Relaxed structures from a DFT study of N on As's site next to Si on Ga's site in GaAs (F-43m)

They can include metastable forms, forms that only their symmetry keeps from distorting, and reference structures, such as a clean host or a free molecule. Many lattices were held, and may come from another functional. Learned potentials proposed many of the starting structures, and made any amorphous part.

A supercell with the defect (107 As, 107 Ga, 1 N and 1 Si atoms, charge -1), relaxed in r2SCAN:
216
Lattice="0 0 -17.0037 17.0042 0 0 0 -17.0043 0" pbc="T T T"
Ga 11.418 -11.418 -16.991
Ga 14.173 -8.501 -17.002
Ga 14.321 -14.321 -16.67
As 1.169 -15.568 -15.776
As 15.568 -1.169 -15.775
As 7.077 -15.589 -15.594
As 4.211 -12.775 -15.609
As 9.905 -12.744 -15.58
As 1.413 -9.926 -15.595
As 7.068 -9.918 -15.596
As 12.744 -9.905 -15.58
As 4.241 -7.077 -15.597
As 9.918 -7.068 -15.596
As 15.588 -7.077 -15.594
As 1.42 -4.207 -15.639
As 7.077 -4.241 -15.597
As 12.775 -4.211 -15.608
As 4.208 -1.421 -15.64
As 9.926 -1.413 -15.595
As 12.64 -15.583 -15.463
As 15.583 -12.64 -15.463
Ga 2.701 -16.996 -14.319
Ga 16.996 -2.701 -14.319
Ga 8.499 -17 -14.179
Ga 5.643 -14.174 -14.187
Ga 0.011 -14.127 -14.156
Ga 2.831 -11.338 -14.175
Ga 8.484 -11.325 -14.172
Ga 5.657 -8.492 -14.177
Ga 11.325 -8.484 -14.172
Ga 17 -8.499 -14.179
Ga 8.492 -5.657 -14.177
Ga 2.809 -5.639 -14.199
Ga 14.174 -5.643 -14.187
Ga 5.639 -2.809 -14.199
Ga 11.338 -2.831 -14.175
Ga 14.127 -0.011 -14.156
Ga 11.261 -14.134 -14.099
Ga 14.134 -11.262 -14.099
As 4.172 -15.599 -12.839
As 15.566 -15.566 -12.765
As 7.068 -12.756 -12.759
As 4.247 -9.917 -12.757
As 9.91 -9.91 -12.753
As 1.415 -7.076 -12.77
As 7.08 -7.08 -12.757
As 12.756 -7.068 -12.759
As 4.243 -4.243 -12.771
As 9.917 -4.247 -12.757
As 15.599 -4.172 -12.838
As 1.385 -1.385 -12.795
As 7.076 -1.415 -12.77
As 9.877 -15.588 -12.714
As 1.429 -12.742 -12.732
As 12.73 -12.73 -12.72
As 15.588 -9.877 -12.714
As 12.742 -1.429 -12.731
Ga 5.627 -16.996 -11.39
Ga 16.982 -16.983 -11.353
Ga 16.996 -5.627 -11.389
Ga 2.817 -2.818 -11.376
Ga 11.33 -17.001 -11.326
Ga 2.84 -14.177 -11.341
Ga 8.466 -14.167 -11.313
Ga 14.163 -14.163 -11.33
Ga 5.662 -11.336 -11.336
Ga 11.318 -11.319 -11.312
Ga 17.001 -11.33 -11.326
Ga 2.827 -8.496 -11.344
Ga 8.496 -8.496 -11.334
Ga 14.166 -8.466 -11.313
Ga 5.66 -5.66 -11.347
Ga 11.335 -5.662 -11.336
Ga 8.496 -2.827 -11.343
Ga 14.177 -2.84 -11.341
As 1.415 -15.588 -9.926
As 7.053 -15.598 -9.92
As 12.75 -15.585 -9.914
As 4.255 -12.761 -9.915
As 9.905 -12.752 -9.908
As 15.585 -12.751 -9.914
As 1.419 -9.917 -9.915
As 7.085 -9.922 -9.916
As 12.752 -9.905 -9.908
As 4.251 -7.086 -9.926
As 9.922 -7.085 -9.916
As 15.598 -7.053 -9.921
As 7.086 -4.251 -9.926
As 12.761 -4.255 -9.915
As 1.415 -4.245 -9.946
As 4.245 -1.416 -9.946
As 9.917 -1.419 -9.915
As 15.588 -1.415 -9.926
Ga -0.001 -14.178 -8.502
Ga 5.668 -14.176 -8.484
Ga 11.332 -14.171 -8.494
Ga 2.832 -11.345 -8.499
Ga 8.497 -11.337 -8.483
Ga 14.171 -11.333 -8.494
Ga -0.001 -8.505 -8.494
Ga 5.667 -8.505 -8.502
Ga 11.337 -8.497 -8.483
Ga 2.831 -5.668 -8.517
Ga 8.505 -5.667 -8.502
Ga 14.176 -5.668 -8.484
Ga 0.005 -2.838 -8.516
Ga 5.667 -2.832 -8.516
Ga 11.345 -2.832 -8.498
Ga 2.838 -0.005 -8.516
Ga 8.505 0.001 -8.493
Ga 14.177 0.001 -8.501
As 4.249 -15.597 -7.083
As 9.945 -15.597 -7.057
As 15.596 -15.596 -7.084
As 1.418 -12.766 -7.08
As 7.095 -12.765 -7.062
As 12.755 -12.755 -7.084
As 4.256 -9.93 -7.084
As 9.925 -9.925 -7.069
As 15.596 -9.945 -7.058
As 1.42 -7.087 -7.086
As 7.092 -7.092 -7.086
As 12.765 -7.095 -7.062
As 4.259 -4.259 -7.098
As 9.93 -4.256 -7.084
As 15.597 -4.249 -7.083
As 1.44 -1.44 -7.11
As 7.086 -1.42 -7.086
As 12.766 -1.419 -7.08
Ga 2.828 -14.192 -5.657
Ga 14.173 -14.173 -5.667
Ga 5.668 -11.348 -5.651
Ga 2.835 -8.517 -5.671
Ga 8.508 -8.508 -5.656
Ga 0.01 -5.667 -5.661
Ga 5.676 -5.676 -5.672
Ga 11.348 -5.668 -5.651
Ga 2.85 -2.851 -5.669
Ga 8.517 -2.835 -5.671
Ga 14.192 -2.828 -5.657
Ga 0.031 -0.031 -5.691
Ga 5.667 -0.01 -5.661
Ga 11.398 -17.001 -5.622
Ga 8.529 -14.179 -5.638
Ga 17.001 -11.398 -5.622
Ga 11.348 -11.348 -5.647
Ga 14.179 -8.529 -5.639
As 1.455 -15.656 -4.263
As 1.405 -9.928 -4.251
As 4.261 -7.105 -4.257
As 1.432 -4.261 -4.252
As 7.105 -4.262 -4.257
As 15.656 -1.455 -4.263
As 4.261 -1.432 -4.252
As 9.929 -1.406 -4.251
As 7.083 -15.589 -4.245
As 12.863 -15.611 -4.184
As 15.611 -12.863 -4.184
As 4.238 -12.764 -4.244
As 9.971 -12.785 -4.211
As 12.785 -9.971 -4.211
As 7.102 -9.939 -4.239
As 9.939 -7.102 -4.239
As 15.589 -7.083 -4.245
As 12.764 -4.238 -4.244
Ga 8.506 -17.001 -2.828
Ga 14.501 -16.902 -2.782
Ga 16.902 -14.501 -2.783
Ga 5.648 -14.189 -2.82
Ga 11.427 -14.194 -2.782
Ga 2.759 -11.399 -2.833
Ga 8.53 -11.36 -2.821
Ga 14.194 -11.427 -2.783
Ga 5.665 -8.532 -2.831
Ga 11.36 -8.53 -2.82
Ga 17.001 -8.506 -2.828
Ga 2.85 -5.68 -2.847
Ga 8.532 -5.665 -2.831
Ga 14.189 -5.648 -2.82
Ga 5.68 -2.85 -2.847
Ga 0.118 -2.787 -2.787
Ga 11.399 -2.759 -2.833
Ga 2.787 -0.118 -2.787
N 15.916 -15.915 -1.84
As 1.293 -12.855 -1.452
As 12.855 -1.293 -1.452
As 4.211 -15.607 -1.434
As 9.927 -15.584 -1.415
As 7.08 -12.76 -1.417
As 4.21 -9.956 -1.43
As 9.972 -9.972 -1.395
As 15.584 -9.927 -1.415
As 1.415 -7.081 -1.42
As 7.104 -7.104 -1.421
As 12.76 -7.08 -1.417
As 4.265 -4.266 -1.434
As 9.956 -4.21 -1.429
As 15.607 -4.21 -1.433
As 7.081 -1.415 -1.42
As 12.911 -12.911 -1.294
As 1.293 -1.293 -1.293
Si 16.044 -16.044 -0.131
Ga 2.79 -2.79 -0.132
Ga 5.645 -16.996 -0.013
Ga 11.353 -16.99 0
Ga 2.766 -14.184 -0.031
Ga 8.501 -14.174 0.002
Ga 5.645 -11.351 -0.007
Ga 16.989 -11.353 0
Ga 2.827 -8.505 -0.007
Ga 8.529 -8.529 -0.004
Ga 5.676 -5.676 -0.014
Ga 11.352 -5.644 -0.007
Ga 16.995 -5.645 -0.013
Ga 8.505 -2.827 -0.007
Ga 14.184 -2.765 -0.031
